Orthorhombic K2V2H3FCl4 from first principles

K2V2H3FCl4 was modelled from KTiF2Cl2 (P4/mmm; itself a constructed crystal) by replacing Ti by V, then replacing 75% of the F by H in an ordered pattern.

PBEsol: plane-wave DFT (Quantum ESPRESSO), gave the structure
r2SCAN: meta-GGA DFT (GPAW), at the PBEsol geometry

Computing times, on virtual CPUs of a shared AMD EPYC server
Method | k-points | One run
PBEsol (Quantum ESPRESSO) | 6×6×6 | 3.4 min on 16 CPUs
r2SCAN (GPAW) | 6×6×6 | not given
One run is the wall time to compute the 12-atom cell from scratch, at fixed geometry with those k-points, plus any analysis of its bands, orbitals and charges, which differs between methods.

Bulk K2V2H3FCl4 was computed with parallel spins. At its relaxed geometry under PBEsol, one antiparallel start ends about 80 meV per magnetic atom higher, and no other order was tried.

Property | Method and value
Band gap (eV) | PBEsol gives 0.00, r2SCAN gives 0.50
Formation energy (eV/atom) | PBEsol gives −1.141
Spin moment per atom (μB) | PBEsol gives 0.33, r2SCAN gives 0.33
Volume per atom (Å³) | PBEsol gives 18.22

It has no band gap in PBEsol, and the states at the Fermi level are mainly V d. PBEsol+DMFT in the program w2dynamics has no result, as its self-consistent loop didn't settle.

Its PBEsol energy of mixing from KVF2Cl2 and KVH2Cl2 in the P4/mmm structure is +4 meV/atom.

The crystal is orthorhombic (Fmmm). Its primitive cell in JSON:
{"lattice_angstrom": [[-3.6322, 3.7377, 0.0], [-3.6322, -3.7377, 0.0], [3.6322, 0.0, 8.0516]], "species": ["H", "H", "H", "F", "Cl", "Cl", "Cl", "Cl", "K", "K", "V", "V"], "fractional": [[0.5, 0.0, 0.5], [0.0, 0.5, 0.5], [0.0, 0.0, 0.5], [0.5, 0.5, 0.5], [0.0968, 0.6149, 0.2117], [0.6149, 0.0968, 0.2117], [0.3851, 0.9032, 0.7883], [0.9032, 0.3851, 0.7883], [0.0, 0.0, 0.0], [0.5, 0.5, 0.0], [0.2461, 0.7539, 0.5], [0.7539, 0.2461, 0.5]]}